Relaxed structures: CdSe/Hg0.25Zn0.3125Cd0.4375Se0.8125Te0.1875 on Zn0.125Cd0.875Se(001)

Each layer is strained to the substrate's lattice, and an alloy is one quasirandom cell.

Bulk Hg0.25Zn0.3125Cd0.4375Se0.8125Te0.1875, strained in its (001) plane (7 Cd, 4 Hg, 13 Se, 3 Te and 5 Zn atoms), relaxed in r2SCAN+rVV10:
32
Lattice="8.5659 0 0 0 8.5659 0 0 0 12.0863" pbc="T T T"
Zn 4.428 8.541 0.738
Cd 8.38 0.002 0.757
Cd 4.344 4.256 0.812
Cd 8.488 4.265 0.846
Te 2.238 0.022 2.151
Se 2.142 4.315 2.252
Se 6.272 8.553 2.395
Se 6.409 4.295 2.467
Zn 6.312 2.144 3.717
Cd 2.253 2.232 3.827
Zn 6.369 6.419 3.781
Hg 2.126 6.437 3.89
Te 8.439 2.058 5.251
Se 4.43 2.302 5.288
Se 4.413 6.277 5.277
Se 8.383 6.476 5.253
Hg 4.328 0.001 6.66
Zn 8.4 8.448 6.691
Zn 4.358 4.304 6.76
Cd 0.022 4.353 6.858
Te 2.004 0 8.174
Se 2.325 4.289 8.203
Se 6.313 4.271 8.23
Se 6.506 8.553 8.211
Cd 6.417 2.129 9.758
Hg 6.412 6.416 9.772
Cd 2.203 2.216 9.884
Hg 2.226 6.402 9.896
Se 8.538 2.174 11.323
Se 4.361 2.026 11.429
Se 8.544 6.381 11.36
Se 4.37 6.497 11.47

A superlattice of the two layers (35 Cd, 5 Hg, 43 Se, 5 Te and 8 Zn atoms), relaxed in r2SCAN:
96
Lattice="8.5659 0 0 0 8.5659 0 0 0 36.7216" pbc="T T T"
Cd 4.336 8.545 0.734
Cd 4.352 4.286 0.751
Cd 8.498 4.354 0.797
Cd 8.522 8.455 0.818
Se 2.155 4.298 2.249
Se 2.168 8.537 2.268
Se 6.41 4.297 2.401
Se 6.404 8.543 2.386
Cd 2.142 2.14 3.802
Cd 6.425 2.131 3.91
Cd 2.166 6.412 3.853
Cd 6.407 6.427 3.954
Se 0.032 2.136 5.408
Se 4.253 2.136 5.415
Se 0.032 6.424 5.425
Se 4.257 6.423 5.468
Cd 0.009 0.002 6.974
Cd 4.276 0.014 6.996
Cd 0.009 4.275 6.965
Cd 4.277 4.262 6.988
Se 2.134 0.002 8.542
Se 6.434 0.002 8.532
Se 2.135 4.278 8.531
Se 6.434 4.278 8.52
Cd 2.132 2.145 10.083
Cd 6.437 2.147 10.089
Cd 2.133 6.419 10.078
Cd 6.435 6.417 10.082
Se 4.278 2.149 11.62
Se 0.007 6.409 11.648
Se 4.278 6.419 11.618
Se 0.008 2.16 11.65
Cd 0.02 0.002 13.175
Cd 4.265 0.001 13.159
Cd 0.036 4.283 13.234
Cd 4.246 4.285 13.176
Se 2.15 0.009 14.746
Se 6.419 0.01 14.68
Se 6.401 4.282 14.702
Se 2.167 4.283 14.818
Cd 6.392 2.142 16.236
Cd 6.411 6.435 16.215
Cd 2.171 6.464 16.343
Cd 2.184 2.112 16.359
Se 8.52 2.149 17.792
Se 8.521 6.424 17.789
Se 4.346 2.04 17.91
Se 4.349 6.531 17.863
Cd 8.363 0.001 19.33
Cd 4.33 4.309 19.326
Cd 8.493 4.285 19.345
Zn 4.428 8.541 19.272
Te 2.237 0.029 20.69
Se 2.132 4.337 20.773
Se 6.254 8.549 20.947
Se 6.407 4.31 20.977
Zn 6.309 2.16 22.239
Cd 2.249 2.252 22.344
Zn 6.367 6.415 22.329
Hg 2.123 6.448 22.423
Te 8.435 2.064 23.77
Se 4.423 2.306 23.811
Se 4.405 6.28 23.816
Se 8.381 6.479 23.79
Hg 4.323 0.008 25.196
Zn 8.392 8.458 25.217
Zn 4.349 4.3 25.284
Cd 0.016 4.351 25.385
Te 1.994 0.005 26.707
Se 2.32 4.291 26.731
Se 6.503 8.56 26.743
Se 6.306 4.271 26.755
Cd 6.415 2.136 28.291
Hg 6.42 6.416 28.297
Cd 2.196 2.225 28.415
Hg 2.225 6.404 28.427
Se 8.534 2.191 29.859
Se 8.542 6.351 29.895
Se 4.357 2.023 29.96
Se 4.373 6.498 29.995
Cd 8.385 8.561 31.335
Cd 4.347 4.256 31.421
Zn 4.426 8.539 31.361
Cd 8.479 4.256 31.509
Te 2.226 0.021 32.753
Se 2.157 4.314 32.882
Se 6.296 8.541 32.989
Se 6.38 4.276 33.118
Zn 6.319 2.103 34.35
Cd 2.269 2.222 34.44
Zn 6.37 6.428 34.402
Hg 2.12 6.446 34.503
Se 4.432 2.137 35.92
Te 8.455 2.112 35.872
Se 4.412 6.409 35.897
Se 8.386 6.416 35.859
